Relaxed structures from a DFT study of the coincidence interface of Si-terminated NiSi2(111) with O-terminated α-quartz SiO2(0001)

They can include metastable forms and reference structures, such as a clean host or a free molecule. Learned potentials proposed many of the starting structures, and made any amorphous part.

A slab (Ni22O48Si64), relaxed in r2SCAN with the first 12 atoms held:
134
Lattice="9.52 3.2978 0 -7.616 6.5957 0 0 0 31.4211" pbc="T T F"
Si -1.079 3.319 24.255
Si 3.681 4.968 24.255
Si -4.887 6.617 24.255
Si -0.127 8.266 24.255
O 2.772 1.536 24.894
O 7.532 3.185 24.894
O -1.036 4.834 24.894
O 3.724 6.483 24.894
O -0.768 2.217 25.421
O 3.992 3.866 25.421
O -4.576 5.515 25.421
O 0.184 7.164 25.421
Si 1.36 1.508 6.37
Si -4.36 4.8 6.401
Si -0.551 4.808 6.358
Si 3.262 4.824 6.384
Si 7.081 4.813 6.39
Si -2.446 8.104 6.382
Si 1.37 8.101 6.403
Ni 1.359 3.712 7.034
Ni -2.451 3.702 7.079
Ni 5.172 3.718 7.051
Ni 8.983 3.713 7.083
Ni -4.345 7.006 7.073
Ni -0.543 7.005 7.07
Ni 3.256 7.001 7.135
Si -0.534 2.624 7.791
Si 3.26 2.621 7.752
Si 7.072 2.611 7.763
Si -6.248 5.914 7.804
Si -2.438 5.897 7.793
Si 1.341 5.891 7.817
Si 5.172 5.905 7.814
Si -2.446 3.711 9.393
Si 1.341 3.726 9.358
Si 5.163 3.734 9.357
Si 8.979 3.72 9.384
Si -4.351 7.007 9.373
Si -0.547 6.993 9.378
Si 3.245 7.006 9.434
Ni -0.535 2.627 10.132
Ni 3.26 2.641 10.072
Ni 7.058 2.618 10.085
Ni -6.249 5.926 10.141
Ni -2.446 5.899 10.129
Ni 1.315 5.889 10.176
Ni 5.164 5.906 10.169
Si 1.362 1.527 10.941
Si 7.097 4.825 10.949
Si -2.453 8.099 10.876
Si 1.356 8.107 10.928
Si -4.344 4.818 10.982
Si 3.226 4.846 10.997
Si -0.573 4.793 11.113
Si 7.055 2.637 12.406
Si 3.256 2.668 12.374
Si -6.253 5.904 12.538
Si -2.444 5.902 12.546
Si -0.51 2.562 12.588
Si 5.18 5.922 12.564
Si 1.256 5.928 12.677
Ni -2.455 8.136 13.092
Ni 1.431 1.52 13.181
Ni -4.36 4.784 13.24
Ni 7.148 4.781 13.206
Ni 1.347 8.165 13.157
Ni 3.223 4.88 13.262
Ni -0.694 4.662 13.445
Si 5.174 3.787 13.862
Si -4.332 6.915 13.973
Si 1.326 3.683 14.113
Si -0.395 0.36 14.198
Si 3.216 7.173 14.246
Si -2.655 3.562 14.306
Si -0.439 7.935 14.507
Ni 3.401 2.481 14.605
Si -0.851 5.824 15.362
O 1.621 3.445 15.731
O -0.035 0.1 15.786
O -3.14 3.184 15.832
O 3.111 7.651 15.823
Si 6.038 2.899 15.86
O -2.241 6.127 16.191
O 4.722 2.105 16.54
O 0.226 5.456 16.519
O 6.722 4.039 16.777
Si 2.574 8.885 16.781
Si 1.039 4.177 17.087
Si 6.198 5.544 17.166
Si -2.391 7.309 17.308
O 4.674 5.297 17.618
O -5.747 6.331 17.562
O 0.068 3.115 17.791
O -0.972 7.864 17.811
O 1.548 8.274 17.852
O 2.193 4.724 18.019
O -2.488 2.937 18.333
O -3.317 6.735 18.436
Si 3.603 4.893 18.792
Si 0.25 8.22 18.83
Si -4.851 6.517 18.92
Si -1.034 3.231 18.993
O 7.637 3.063 19.507
O 3.902 3.496 19.54
O -0.966 4.736 19.545
O 2.434 1.281 19.706
O -4.897 5.187 19.787
O 3.518 6.117 19.807
O 0.305 7.035 19.894
O -0.738 2.096 20.072
Si 3.313 2.364 20.581
Si 8.214 4.014 20.717
Si -0.36 5.764 20.668
Si 4.28 7.212 20.731
O 4.603 1.699 21.268
O 5.652 6.585 21.293
O 1.856 9.845 21.349
O 0.855 5.065 21.419
O -1.572 6.178 21.62
O 2.291 2.942 21.654
O 7.009 4.356 21.716
O 3.259 7.662 21.869
Si -2.48 7.262 22.425
Si 1.348 3.954 22.493
Si 6.124 5.518 22.45
Si 2.325 8.811 22.523
O 4.787 4.846 23.038
O -3.775 6.524 23.036
O 0.056 3.19 23.063
O 0.995 8.111 23.073
O -2.5 3.001 23.522
O -1.564 8.01 23.507
O 2.223 4.685 23.61
O -6.342 6.336 23.593

A slab (Ni21O48Si62), relaxed in r2SCAN with the first 12 atoms held:
131
Lattice="9.52 3.2978 0 -7.616 6.5957 0 0 0 31.4211" pbc="T T F"
Si 2.031 1.627 24.255
Si 6.791 3.276 24.255
Si -1.777 4.925 24.255
Si 2.983 6.574 24.255
O -1.82 3.411 24.894
O 2.94 5.059 24.894
O -5.628 6.708 24.894
O -0.868 8.357 24.894
O 1.72 2.729 25.421
O 6.48 4.378 25.421
O -2.088 6.027 25.421
O 2.672 7.676 25.421
Si 6.902 3.96 6.749
Si 1.175 0.659 6.774
Si -4.547 3.966 6.772
Si -0.733 3.976 6.764
Si 3.078 3.983 6.763
Si -2.63 7.258 6.768
Si 1.178 7.266 6.811
Ni -2.635 2.866 7.429
Ni 1.165 2.873 7.441
Ni 4.987 2.872 7.427
Ni -4.535 6.16 7.479
Ni -0.73 6.167 7.485
Ni 3.076 6.175 7.508
Ni 1.185 9.456 7.503
Si 3.078 1.78 8.134
Si -0.735 1.773 8.159
Si -2.635 5.054 8.172
Si 1.173 5.058 8.181
Si 4.992 5.064 8.166
Si -0.737 8.374 8.181
Si 3.091 8.369 8.227
Si -2.63 2.859 9.743
Si 1.172 2.874 9.749
Si 4.992 2.874 9.743
Si -4.516 6.161 9.782
Si -0.727 6.165 9.784
Si 3.09 6.179 9.806
Si 1.184 9.462 9.803
Ni -0.734 1.774 10.484
Ni 3.088 1.781 10.455
Ni -2.615 5.04 10.513
Ni 1.185 5.064 10.523
Ni 4.996 5.062 10.5
Ni -0.736 8.376 10.533
Ni 3.111 8.38 10.623
Si 1.177 0.733 11.294
Si 3.094 3.955 11.311
Si -2.647 7.255 11.275
Si 1.158 7.254 11.302
Si -4.491 3.932 11.359
Si -0.716 3.946 11.378
Si 6.894 3.985 11.387
Si -0.735 1.777 12.896
Si 3.093 1.757 12.884
Si -2.652 5.008 12.934
Si 4.977 5.043 12.881
Si 1.112 5.063 12.918
Si -0.765 8.368 12.969
Si 3.089 8.424 13.025
Ni 1.19 0.706 13.509
Ni -2.648 7.195 13.476
Ni 1.157 7.307 13.531
Ni 3.066 3.915 13.57
Ni 6.852 4.003 13.65
Ni 4.961 7.216 13.607
Ni -0.815 3.943 13.651
Si 3.003 6.232 14.258
Si 4.982 2.786 14.366
Si -4.54 6.165 14.406
Si -0.795 6.177 14.443
Si 1.158 9.52 14.415
Si -2.226 2.569 15.103
O -3.593 3.398 15.644
Si 2.519 4.385 15.645
O 4.947 2.28 15.909
O -4.677 5.729 15.986
O -0.568 6.484 16.044
O 1.6 9.748 15.973
O 1.024 4.494 16.228
O -1.4 2.183 16.464
Si -4.167 4.422 16.847
O 3.489 4.175 16.899
Si -0.496 0.998 17.144
Si 0.405 5.724 17.126
Si 4.425 2.91 17.313
O 0.93 1.59 17.6
O 1.596 6.663 17.663
O 4.171 7.013 17.669
O -2.977 4.91 17.781
O 3.534 1.822 18.074
O 5.68 3.521 18.055
O -0.429 5.087 18.309
O 8.273 3.586 18.365
Si 2.89 6.759 18.673
Si 2.063 1.722 18.786
Si -1.88 4.852 18.981
Si 6.874 3.261 19.12
O 3.018 5.393 19.515
O 1.818 3.065 19.628
O -1.901 3.374 19.594
O -0.822 8.315 19.555
O -5.553 6.988 19.66
O 2.729 8.005 19.66
O -2.138 6.047 20.016
O 6.629 4.311 20.293
Si 2.359 4.299 20.553
Si -6.28 5.909 20.636
Si -1.536 7.393 20.713
Si -2.465 2.478 20.837
O 1.074 4.922 21.289
O -7.577 6.585 21.308
O -2.77 8.199 21.334
O 5.761 6.524 21.402
O 3.494 3.808 21.575
O -5.179 5.405 21.683
O -0.382 7.05 21.76
O -1.266 2.263 21.87
Si 4.356 2.714 22.431
Si -0.398 1.038 22.493
Si -4.231 4.352 22.485
Si 0.565 5.939 22.468
O 0.94 1.714 23.044
O 1.873 6.673 23.045
O 5.662 3.413 23.058
O -2.909 5.072 23.054
O 3.447 1.98 23.525
O -0.325 5.157 23.546
O 8.235 3.539 23.557
O 4.428 6.897 23.599

A slab (Ni21O48Si62), relaxed in r2SCAN with the first 12 atoms held:
131
Lattice="9.52 3.2978 0 -7.616 6.5957 0 0 0 31.4211" pbc="T T F"
Si 2.031 1.627 24.255
Si 6.791 3.276 24.255
Si -1.777 4.925 24.255
Si 2.983 6.574 24.255
O -1.82 3.411 24.894
O 2.94 5.059 24.894
O -5.628 6.708 24.894
O -0.868 8.357 24.894
O 1.72 2.729 25.421
O 6.48 4.378 25.421
O -2.088 6.027 25.421
O 2.672 7.676 25.421
Si 1.166 0.522 6.746
Si -0.738 3.833 6.733
Si 3.085 3.825 6.731
Si 6.897 3.812 6.735
Si 4.973 7.122 6.728
Si -2.63 7.116 6.76
Si 1.162 7.122 6.778
Ni -2.642 2.72 7.39
Ni 1.165 2.732 7.4
Ni 4.992 2.72 7.432
Ni -4.54 6.026 7.436
Ni 3.071 6.024 7.444
Ni -0.738 6.023 7.48
Ni 1.178 9.318 7.472
Si -0.739 1.638 8.141
Si 3.069 1.639 8.128
Si -2.647 4.904 8.149
Si 4.982 4.924 8.138
Si 1.173 4.915 8.158
Si -0.728 8.227 8.184
Si 3.088 8.22 8.166
Si -2.645 2.711 9.715
Si 1.163 2.727 9.716
Si 5 2.716 9.741
Si -4.528 6.017 9.742
Si -0.735 6.016 9.779
Si 3.077 6.014 9.751
Si 1.185 9.311 9.774
Ni -0.736 1.632 10.475
Ni 3.072 1.643 10.455
Ni -2.647 4.887 10.485
Ni 1.167 4.905 10.499
Ni 4.981 4.909 10.461
Ni 3.114 8.208 10.518
Ni -0.709 8.221 10.553
Si 1.174 0.525 11.258
Si 3.085 3.841 11.307
Si -2.643 7.096 11.25
Si 1.213 7.104 11.308
Si -0.744 3.828 11.366
Si 6.871 3.85 11.36
Si 4.986 7.083 11.37
Si -0.763 1.65 12.845
Si 3.093 1.675 12.829
Si -2.666 4.916 12.909
Si 4.991 4.941 12.874
Si 1.11 4.973 12.896
Si -0.747 8.266 12.993
Si 3.094 8.251 12.971
Ni 1.193 0.603 13.474
Ni -2.674 7.112 13.45
Ni 1.153 7.204 13.534
Ni 3.06 3.855 13.586
Ni 6.889 3.905 13.627
Ni 4.98 7.115 13.597
Ni -0.815 3.836 13.659
Si 1.107 2.695 14.233
Si 5.014 2.69 14.332
Si -4.573 6.075 14.38
Si 1.206 9.424 14.436
Si -0.813 6.142 14.457
Si -2.265 2.477 15.099
O -3.672 3.291 15.619
Si 2.638 4.421 15.602
O 4.951 2.262 15.894
O -4.699 5.651 15.963
O -0.617 6.563 16.047
O 1.511 9.62 16.032
O 1.253 4.913 16.191
O -1.479 2.079 16.482
Si -4.213 4.343 16.826
O 3.583 4.221 16.865
Si -0.528 0.925 17.155
Si 0.394 5.904 17.156
Si 4.458 2.911 17.294
O 0.904 1.56 17.565
O 4.077 6.993 17.633
O -3.011 4.801 17.763
O 1.461 6.883 17.84
O 3.504 1.862 18.032
O 5.72 3.483 18.048
O -0.438 5.039 18.195
O 8.302 3.573 18.442
Si 2.038 1.734 18.75
Si 2.848 6.809 18.72
Si -1.87 4.817 18.928
Si 6.882 3.26 19.155
O 2.958 5.399 19.488
O 1.777 3.077 19.584
O -1.852 3.365 19.597
O -0.814 8.32 19.597
O -5.54 7.021 19.655
O 2.818 8.017 19.75
O -2.116 6.041 19.933
O 6.596 4.338 20.296
Si 2.344 4.283 20.532
Si -6.247 5.969 20.674
Si -1.539 7.36 20.708
Si -2.476 2.502 20.836
O 0.048 0.039 21.309
O 1.077 4.884 21.311
O -2.779 8.147 21.342
O -3.769 3.292 21.358
O 3.508 3.772 21.514
O -5.152 5.503 21.744
O -0.396 6.995 21.756
O -1.307 2.278 21.901
Si 4.358 2.694 22.412
Si -0.411 1.064 22.507
Si -4.232 4.385 22.486
Si 0.569 5.912 22.479
O 5.663 3.395 23.045
O -2.894 5.076 23.05
O 1.87 6.666 23.044
O 0.924 1.743 23.059
O 3.438 1.986 23.513
O 8.236 3.536 23.559
O -0.312 5.14 23.57
O 4.422 6.902 23.578

A slab (Ni22O48Si64), relaxed in r2SCAN with the first 12 atoms held:
134
Lattice="9.52 3.2978 0 -7.616 6.5957 0 0 0 31.4211" pbc="T T F"
Si 2.031 1.627 24.255
Si 6.791 3.276 24.255
Si -1.777 4.925 24.255
Si 2.983 6.574 24.255
O -1.82 3.411 24.894
O 2.94 5.059 24.894
O -5.628 6.708 24.894
O -0.868 8.357 24.894
O 1.72 2.729 25.421
O 6.48 4.378 25.421
O -2.088 6.027 25.421
O 2.672 7.676 25.421
Si -0.635 2.449 6.298
Si 3.193 2.431 6.277
Si 6.983 2.443 6.287
Si -6.339 5.738 6.273
Si -2.527 5.746 6.309
Si 1.272 5.732 6.274
Si 5.086 5.748 6.283
Ni 1.269 1.342 6.97
Ni -4.433 4.649 6.978
Ni -0.635 4.649 7.005
Ni 3.191 4.635 6.962
Ni 6.981 4.651 6.985
Ni -2.519 7.933 7.014
Ni 1.272 7.935 6.955
Si -2.537 3.549 7.712
Si 1.282 3.549 7.668
Si 5.081 3.543 7.709
Si 8.88 3.53 7.685
Si -4.441 6.849 7.693
Si -0.609 6.841 7.739
Si 3.176 6.838 7.665
Si 1.265 1.333 9.264
Si -0.64 4.648 9.305
Si 3.18 4.632 9.272
Si 6.972 4.638 9.283
Si -4.439 4.659 9.275
Si -2.515 7.923 9.309
Si 1.277 7.918 9.269
Ni 1.259 3.532 9.985
Ni 8.865 3.521 10.028
Ni 3.192 6.841 9.984
Ni -4.441 6.856 10.043
Ni -2.55 3.546 10.075
Ni 5.101 3.524 10.067
Ni -0.596 6.823 10.103
Si -0.643 2.428 10.772
Si 3.161 2.451 10.844
Si -6.345 5.744 10.791
Si 5.054 5.728 10.852
Si -2.554 5.758 10.882
Si -0.63 9.013 10.944
Si 1.342 5.744 11.007
Si 1.17 3.436 12.328
Si -2.667 3.543 12.431
Si 5.105 3.482 12.435
Si 8.821 3.504 12.426
Si 3.276 6.989 12.376
Si -4.504 6.908 12.463
Si -0.781 6.853 12.489
Ni -0.721 2.442 13.001
Ni -6.394 5.796 13.03
Ni 3.143 2.544 13.135
Ni 2.356 5.103 13.148
Ni 4.978 5.678 13.146
Ni -2.668 5.78 13.142
Ni -0.649 9.001 13.308
Ni 1.216 7.34 13.449
Si 1.215 1.352 13.816
Si 6.926 4.619 13.915
Si -4.545 4.714 14.009
Si -2.672 7.952 14.132
Si -1.3 4.377 14.336
Si 3.736 4.293 14.574
Si 0.81 5.418 14.614
Si 0.589 8.521 15.251
O -4.722 4.863 15.623
Si -2.141 2.686 15.771
O -2.764 8.083 15.763
O 1.543 9.621 15.983
O 3.894 3.875 16.117
O 1.085 5.326 16.217
O -0.077 7.607 16.422
O -0.93 2.173 16.69
O 6.073 6.167 16.704
Si 4.585 2.612 16.93
Si -4.417 4.126 17.054
Si -0.281 0.797 17.237
Si 0.27 6.258 17.295
O 1.214 1.195 17.639
O 5.938 3.216 17.552
O 3.715 6.878 17.632
O -1.051 5.456 17.72
O 3.649 1.973 18.053
O -3.615 5.097 18.056
O 8.396 3.473 18.442
O 1.227 6.643 18.497
Si 2.238 1.687 18.822
Si -2.177 5.058 18.845
Si 6.852 3.281 18.919
Si 2.782 6.724 18.964
O -1.922 3.58 19.432
O 1.815 3.054 19.565
O -0.918 8.456 19.619
O 3.112 5.343 19.701
O 6.452 4.54 19.829
O 2.974 8.04 19.824
O -5.295 7.071 19.855
O -2.143 6.16 19.985
Si -2.5 2.571 20.6
Si 2.332 4.221 20.603
Si -1.532 7.453 20.744
Si -6.124 5.995 20.754
O -3.752 3.296 21.302
O 1.033 4.863 21.298
O -7.487 6.632 21.31
O -2.775 8.156 21.439
O -1.311 2.188 21.609
O 3.404 3.696 21.659
O -0.335 7.055 21.718
O -5.121 5.497 21.883
Si -0.412 1.095 22.433
Si 4.347 2.68 22.5
Si -4.203 4.319 22.502
Si 0.569 5.926 22.459
O -2.868 5.022 23.043
O 1.89 6.65 23.024
O 0.9 1.789 23.057
O 5.646 3.43 23.071
O 8.198 3.613 23.497
O 3.479 1.931 23.609
O -0.322 5.183 23.559
O 4.448 6.819 23.581

A slab (Ni22O48Si64), relaxed in r2SCAN with the first 12 atoms held:
134
Lattice="9.52 3.2978 0 -7.616 6.5957 0 0 0 31.4211" pbc="T T F"
Si 2.031 1.627 24.255
Si 6.791 3.276 24.255
Si -1.777 4.925 24.255
Si 2.983 6.574 24.255
O -1.82 3.411 24.894
O 2.94 5.059 24.894
O -5.628 6.708 24.894
O -0.868 8.357 24.894
O 1.72 2.729 25.421
O 6.48 4.378 25.421
O -2.088 6.027 25.421
O 2.672 7.676 25.421
Si 6.957 3.837 6.444
Si 5.046 7.143 6.436
Si -2.56 7.155 6.439
Si 1.228 0.56 6.465
Si 3.141 3.847 6.472
Si -0.655 3.85 6.475
Si 1.246 7.153 6.462
Ni -2.565 2.736 7.133
Ni 5.049 2.751 7.143
Ni -4.48 6.057 7.117
Ni 1.238 2.753 7.196
Ni 3.15 6.048 7.153
Ni -0.652 6.061 7.156
Ni 1.237 9.338 7.164
Si -2.574 4.952 7.793
Si -0.669 1.637 7.877
Si 3.153 1.649 7.871
Si 5.051 4.944 7.868
Si 1.248 4.959 7.879
Si 3.149 8.247 7.862
Si -0.672 8.257 7.891
Si -2.577 2.723 9.433
Si -4.485 6.059 9.425
Si 1.243 2.745 9.486
Si 5.046 2.759 9.453
Si -0.657 6.081 9.454
Si 3.144 6.059 9.451
Si 1.23 9.33 9.467
Ni -2.573 4.947 10.079
Ni -0.672 1.618 10.227
Ni 3.156 1.656 10.229
Ni 5.032 4.948 10.229
Ni 1.253 4.972 10.234
Ni 3.144 8.246 10.209
Ni -0.688 8.276 10.263
Si -0.674 3.841 10.931
Si 1.258 0.538 11.045
Si 3.139 3.846 11.047
Si 5.06 7.156 10.999
Si 6.931 3.872 11.133
Si -2.561 7.114 11.059
Si 1.228 7.189 11.072
Si -2.533 4.891 12.346
Si -0.662 1.571 12.615
Si 3.205 1.604 12.618
Si 1.265 5.033 12.591
Si 5.032 4.964 12.615
Si 3.163 8.283 12.613
Si -0.678 8.315 12.688
Ni -0.542 3.778 13.141
Ni 1.329 0.519 13.307
Ni -4.442 3.858 13.255
Ni -2.569 7.058 13.339
Ni 1.215 7.243 13.348
Ni 3.154 3.831 13.352
Ni 6.907 3.925 13.449
Si 1.286 2.65 14.015
Si 3.127 6.18 14.096
Si 5.057 2.656 14.18
Si 1.295 9.484 14.307
Si -4.522 5.884 14.409
Ni -2.23 4.826 14.506
Si -0.68 6.539 14.555
Si 6.449 5.935 14.66
Si -0.425 3.645 15.414
Si 2.515 4.421 15.492
O 4.888 2.293 15.763
O 9.12 3.243 15.895
O -4.783 5.381 15.972
O 0.904 4.697 16.127
O 5.786 6.155 16.158
O -0.397 6.925 16.152
O -0.858 2.509 16.493
O 3.3 4.028 16.829
Si -4.163 4.227 16.98
Si -0.346 1.051 17.097
Si 4.404 2.875 17.204
Si 0.456 6.016 17.183
O 1.141 1.376 17.597
O -2.876 4.914 17.659
O 1.767 6.723 17.708
O 5.656 3.549 17.903
O 3.667 1.756 18.086
O 4.298 7.047 18.064
O 8.232 3.793 18.259
O -0.38 5.22 18.258
Si 2.209 1.601 18.818
Si -1.849 4.955 18.924
Si 2.937 6.751 18.878
Si 6.84 3.402 19.005
O -0.781 8.471 19.521
O 1.88 2.943 19.647
O -1.838 3.518 19.615
O 2.977 5.316 19.577
O -5.434 6.87 19.701
O -2.13 6.2 19.879
O 2.656 7.959 19.878
O 6.556 4.479 20.146
Si 2.332 4.205 20.594
Si -1.483 7.491 20.647
Si -6.284 5.929 20.728
Si -2.488 2.587 20.797
O 0.041 0.121 21.271
O -3.792 3.344 21.336
O 1.031 4.835 21.294
O -2.722 8.24 21.32
O 3.462 3.78 21.637
O -0.322 7.042 21.646
O -5.245 5.469 21.848
O -1.341 2.3 21.87
Si 0.569 5.927 22.434
Si -0.427 1.108 22.498
Si 4.365 2.697 22.455
Si -4.249 4.376 22.523
O 1.888 6.644 23.015
O 0.912 1.774 23.065
O 5.658 3.422 23.065
O -2.913 5.078 23.064
O 3.459 1.921 23.519
O 8.226 3.555 23.534
O -0.344 5.197 23.523
O 4.446 6.848 23.609

A slab (Ni22O48Si64), relaxed in r2SCAN with the first 12 atoms held:
134
Lattice="9.52 3.2978 0 -7.616 6.5957 0 0 0 31.4211" pbc="T T F"
Si 2.031 1.627 24.255
Si 6.791 3.276 24.255
Si -1.777 4.925 24.255
Si 2.983 6.574 24.255
O -1.82 3.411 24.894
O 2.94 5.059 24.894
O -5.628 6.708 24.894
O -0.868 8.357 24.894
O 1.72 2.729 25.421
O 6.48 4.378 25.421
O -2.088 6.027 25.421
O 2.672 7.676 25.421
Si 1.249 0.846 6.414
Si -4.443 4.123 6.441
Si 3.157 4.136 6.434
Si 6.977 4.14 6.428
Si -2.525 7.433 6.414
Si 1.267 7.431 6.447
Si -0.651 4.141 6.468
Ni 1.239 3.037 7.148
Ni 5.071 3.04 7.095
Ni -4.446 6.336 7.079
Ni 1.255 9.637 7.127
Ni -2.55 3.028 7.165
Ni -0.629 6.344 7.178
Ni 3.182 6.328 7.155
Si 3.164 1.938 7.784
Si -2.549 5.241 7.819
Si 3.168 8.544 7.804
Si -0.654 1.925 7.879
Si 1.278 5.236 7.863
Si 5.077 5.214 7.871
Si -0.649 8.55 7.858
Si 1.237 3.038 9.438
Si 5.08 3.034 9.401
Si -4.438 6.335 9.378
Si 3.192 6.333 9.445
Si 1.246 9.626 9.43
Si -2.547 3.025 9.458
Si -0.61 6.343 9.47
Ni 3.159 1.944 10.094
Ni -2.536 5.234 10.148
Ni 3.173 8.55 10.132
Ni 1.317 5.236 10.221
Ni -0.654 8.551 10.228
Ni -0.671 1.914 10.266
Ni 5.087 5.198 10.263
Si -4.453 4.154 10.904
Si 1.278 0.825 10.988
Si -0.621 4.164 10.962
Si -2.557 7.433 10.973
Si 1.278 7.465 10.986
Si 3.177 4.102 11.055
Si 6.966 4.096 11.165
Si 3.175 1.912 12.367
Si -2.546 5.301 12.528
Si 3.183 8.571 12.54
Si -0.664 1.898 12.632
Si 5.06 5.19 12.644
Si 1.326 5.275 12.598
Si -0.635 8.544 12.69
Ni -4.458 4.126 13.128
Ni -0.567 4.196 13.209
Ni -2.553 7.411 13.216
Ni 1.29 7.484 13.227
Ni 1.24 0.814 13.252
Ni 3.186 4.065 13.418
Ni 6.945 4.119 13.625
Si -2.491 3.206 13.755
Si 1.18 2.983 14.036
Si 3.174 6.435 14.057
Si -0.622 6.413 14.16
Si 5.144 2.863 14.28
Si 1.356 9.573 14.286
Si -4.485 6.125 14.402
Ni 3.061 1.795 14.534
Si 2.747 4.739 15.6
Si 6.911 5.425 15.699
O 4.882 2.255 15.82
O -0.51 6.621 15.789
O -4.542 5.387 15.871
O 1.689 9.642 15.899
O 1.254 4.804 16.214
O 5.728 6.144 16.511
O -1.29 2.002 16.595
O 3.673 4.266 16.817
Si 0.265 5.842 17.006
Si -0.321 0.807 17.149
Si -4.403 4.268 17.062
Si 4.514 2.949 17.26
O 1.094 1.459 17.543
O 3.679 7.166 17.628
O -0.823 5.02 17.824
O 5.909 3.443 17.85
O 1.167 6.775 17.953
O 3.626 1.931 18.12
O -3.427 4.896 18.151
O 8.465 3.418 18.395
Si 2.143 1.689 18.794
Si 2.583 6.815 18.786
Si -2.001 4.865 18.931
Si 6.992 3.252 19.068
O 2.861 5.385 19.48
O 1.778 3.008 19.632
O -1.8 3.422 19.594
O -0.8 8.364 19.609
O -5.496 6.939 19.651
O 2.616 7.995 19.85
O -1.997 6.076 19.964
O 6.662 4.392 20.131
Si 2.308 4.261 20.551
Si -6.278 5.941 20.688
Si -1.497 7.411 20.733
Si -2.453 2.524 20.789
O 0.064 0.098 21.31
O -3.766 3.272 21.326
O 1.037 4.873 21.316
O -2.769 8.167 21.341
O 3.498 3.788 21.52
O -5.178 5.446 21.737
O -0.359 7.061 21.79
O -1.33 2.278 21.893
Si 4.357 2.707 22.415
Si -0.416 1.091 22.519
Si -4.229 4.348 22.477
Si 0.568 5.926 22.485
O 5.666 3.407 23.039
O -2.896 5.052 23.041
O 1.887 6.655 23.033
O 0.911 1.778 23.076
O 3.435 1.986 23.504
O 8.236 3.543 23.558
O -0.317 5.158 23.57
O 4.432 6.868 23.576

A slab (Ni23O48Si66), relaxed in r2SCAN with the first 12 atoms held:
137
Lattice="9.52 3.2978 0 -7.616 6.5957 0 0 0 31.4211" pbc="T T F"
Si -1.079 3.319 24.255
Si 3.681 4.968 24.255
Si -4.887 6.617 24.255
Si -0.127 8.266 24.255
O 2.772 1.536 24.894
O 7.532 3.185 24.894
O -1.036 4.834 24.894
O 3.724 6.483 24.894
O -0.768 2.217 25.421
O 3.992 3.866 25.421
O -4.576 5.515 25.421
O 0.184 7.164 25.421
Si 4.203 7.116 5.647
Si 0.398 0.519 5.679
Si -1.5 3.823 5.664
Si 2.305 3.812 5.666
Si 6.116 3.804 5.667
Si -3.408 7.116 5.674
Si 0.388 7.114 5.668
Ni 2.295 6.016 6.344
Ni 6.11 6.01 6.328
Ni 0.404 2.722 6.372
Ni 4.215 2.716 6.371
Ni -5.314 6.017 6.356
Ni -1.513 6.017 6.378
Ni 0.4 9.304 6.374
Si 4.2 4.922 7.041
Si -1.506 1.619 7.052
Si 2.311 1.618 7.082
Si -3.416 4.903 7.061
Si 0.394 4.924 7.079
Si -1.505 8.212 7.102
Si 2.31 8.208 7.074
Si 2.284 6.02 8.649
Si 6.101 6.001 8.63
Si 0.409 2.723 8.667
Si 4.215 2.708 8.678
Si -5.306 6.02 8.662
Si -1.526 6.028 8.68
Si 0.405 9.295 8.674
Ni -1.504 1.609 9.384
Ni 2.318 1.621 9.428
Ni -3.426 4.888 9.406
Ni 0.377 4.937 9.43
Ni 4.186 4.919 9.37
Ni 2.322 8.205 9.417
Ni -1.503 8.213 9.473
Si 0.424 0.521 10.189
Si -1.519 3.807 10.179
Si 2.289 3.822 10.221
Si 6.094 3.831 10.203
Si -3.408 7.09 10.249
Si 4.203 7.09 10.25
Si 0.405 7.152 10.263
Si -1.473 1.609 11.727
Si 4.146 4.864 11.722
Si -3.43 4.852 11.793
Si 0.347 5.003 11.793
Si 2.34 8.239 11.805
Si 2.418 1.647 11.893
Si -1.562 8.29 11.988
Ni 0.457 0.538 12.428
Ni -1.521 3.792 12.427
Ni 6.135 3.964 12.439
Ni 2.163 3.931 12.474
Ni -3.368 6.966 12.503
Ni 4.201 7.08 12.53
Ni 0.433 7.235 12.528
Ni 4.164 2.738 12.955
Si 0.399 2.704 13.205
Si -5.311 6.018 13.237
Si 8.004 2.86 13.289
Si -1.41 6.033 13.289
Si 2.229 6.09 13.302
Si 6.113 6.046 13.412
Ni 4.061 5.017 14.097
Si -1.378 3.087 14.738
Si 3.733 2.938 15.095
Si 8.104 4.021 15.374
Si -0.87 5.282 15.488
O 2.304 2.992 15.943
O 4.673 1.958 16.004
O 9.4 3.308 16.049
O 0.689 5.158 16.04
Si 3.82 6.104 16.025
O 3.001 7.497 16.215
O 6.887 4.117 16.471
O -1.707 6.21 16.492
O 5.286 6.335 16.702
Si 1.596 4.097 16.89
Si 2.223 8.682 17.04
Si -2.562 7.438 17.142
O 2.957 5.009 17.445
Si 6.349 5.326 17.431
O 0.89 8.024 17.648
O -3.889 6.773 17.739
O -1.913 2.922 17.876
O 0.7 3.409 18.022
O -6.369 6.06 18.146
O -1.655 8.148 18.257
O 5.43 4.654 18.565
Si -0.701 3.299 18.909
Si 3.869 4.806 18.946
Si -4.974 6.4 18.889
Si -0.157 8.268 18.879
O 7.691 3.15 19.462
O -0.976 4.753 19.512
O 3.397 3.431 19.556
O -4.545 5.091 19.707
O 3.583 6.158 19.722
O 2.46 1.064 19.851
O -0.617 2.124 19.981
O 0.106 7.114 19.954
Si 3.198 2.241 20.679
Si 8.278 4.078 20.679
Si -0.411 5.758 20.684
Si 4.375 7.243 20.691
O 4.608 1.737 21.272
O 5.662 6.544 21.319
O 9.494 3.308 21.357
O 0.854 5.036 21.356
O 7.075 4.416 21.683
O -1.625 6.11 21.657
O 3.281 7.756 21.726
O 2.209 2.802 21.78
Si -2.488 7.261 22.426
Si 1.324 3.956 22.495
Si 6.142 5.495 22.48
Si 2.328 8.83 22.498
O 0.009 3.225 23.036
O 4.803 4.805 23.042
O -3.799 6.546 23.017
O 1.008 8.114 23.058
O -1.553 8.007 23.486
O -2.519 2.989 23.563
O 2.23 4.715 23.563
O -6.337 6.309 23.594
